Relaxed structures: Fd-3m MgRh2O4(110) on Fm-3m MgO(100)

1 cell of MgRh2O4(110) on 6 of MgO(100), with [1-10] along [011]; the film is strained by +4.1% and −1.8% in the plane and −1.4% along its normal. The learned potential PET-MAD placed the film on the substrate, for up to three pairs of terminations. DFT then relaxed up to 6 Å on each side of the interface, with the rest of the substrate held and the rest of the film rigid, and the same atoms of each slab alone.

The strained slab of Fd-3m MgRh2O4(110) alone (16 Mg, 64 O and 32 Rh atoms), relaxed in r2SCAN+rVV10:
112
Lattice="5.9181 0 0 0 8.8772 0 0 0 38.4" pbc="T T F"
Rh 0.018 2.542 7.128
O 0.006 4.421 7.419
O 2.964 4.38 7.533
Rh 1.497 4.531 8.734
Rh 4.431 4.528 8.733
O 1.38 2.406 8.779
O 4.56 2.404 8.772
O 1.547 6.494 8.91
O 4.376 6.492 8.905
Mg 2.971 1.415 9.139
Mg 0 7.511 9.259
O 0.006 4.35 10.222
O 2.964 4.626 10.206
Rh 0.007 2.303 10.257
Rh 2.964 6.687 10.259
O 2.966 8.764 10.348
O 0.006 0.234 10.352
Rh 1.486 0.068 11.773
Rh 4.446 0.068 11.774
O 1.418 2.14 11.762
O 4.51 2.139 11.761
Mg 2.965 3.424 11.782
Mg 0.007 5.579 11.775
O 1.537 6.885 11.774
O 4.395 6.885 11.773
O 0.008 0.22 13.181
O 2.965 8.797 13.177
Rh 0.006 2.287 13.254
O 0.007 4.356 13.325
O 2.966 4.66 13.322
Rh 2.965 6.73 13.252
Mg 2.965 1.177 14.738
O 1.416 2.441 14.74
O 4.516 2.441 14.74
Rh 1.489 4.506 14.738
Rh 4.445 4.511 14.738
O 1.558 6.576 14.739
O 4.37 6.577 14.74
Mg 0.007 7.838 14.741
Rh 0.006 2.291 16.226
O 0.006 4.358 16.151
O 2.967 4.658 16.155
Rh 2.965 6.725 16.228
O 0.007 0.222 16.296
O 2.966 8.795 16.299
Rh 1.486 0.072 17.712
Rh 4.448 0.068 17.712
O 1.411 2.138 17.713
O 4.517 2.137 17.713
Mg 2.966 3.399 17.714
Mg 0.006 5.615 17.712
O 1.557 6.879 17.713
O 4.375 6.879 17.713
O 0.008 0.22 19.129
O 2.965 8.797 19.125
Rh 0.006 2.287 19.202
Rh 2.965 6.73 19.199
O 0.007 4.356 19.273
O 2.966 4.66 19.27
Mg 2.965 1.177 20.686
O 1.416 2.441 20.687
O 4.516 2.441 20.687
Rh 1.489 4.506 20.686
Rh 4.445 4.511 20.686
O 1.558 6.576 20.687
O 4.37 6.577 20.687
Mg 0.007 7.838 20.688
O 0.006 4.358 22.098
O 2.967 4.658 22.102
O 0.007 0.222 22.243
Rh 0.006 2.291 22.173
Rh 2.965 6.725 22.176
O 2.966 8.795 22.247
Rh 1.486 0.072 23.66
Rh 4.448 0.068 23.66
O 1.411 2.138 23.661
O 4.517 2.137 23.661
Mg 2.966 3.399 23.662
Mg 0.006 5.615 23.659
O 1.557 6.879 23.661
O 4.375 6.879 23.661
O 0.008 0.22 25.076
Rh 0.006 2.287 25.15
Rh 2.965 6.73 25.147
O 2.965 8.797 25.072
O 0.007 4.356 25.221
O 2.966 4.66 25.217
Mg 2.965 1.124 26.597
O 1.457 2.449 26.634
O 4.474 2.449 26.632
Rh 1.487 4.511 26.623
Rh 4.444 4.513 26.623
Mg 0.006 7.873 26.607
O 1.552 6.589 26.661
O 4.377 6.589 26.662
O 0.005 4.336 28.049
O 2.965 4.674 28.049
Rh 0.004 2.252 28.125
O 0.005 0.198 28.179
Rh 2.966 6.739 28.151
O 2.965 8.804 28.184
Mg 2.959 2.969 28.979
Mg 0.004 5.852 29.244
O 1.407 2.053 29.496
O 4.511 2.05 29.488
Rh 1.46 0.082 29.66
Rh 4.466 0.082 29.659
O 1.606 6.827 29.669
O 4.323 6.829 29.67
O 0.002 8.849 30.878
O 2.961 8.81 30.985
Rh 2.961 6.895 31.197
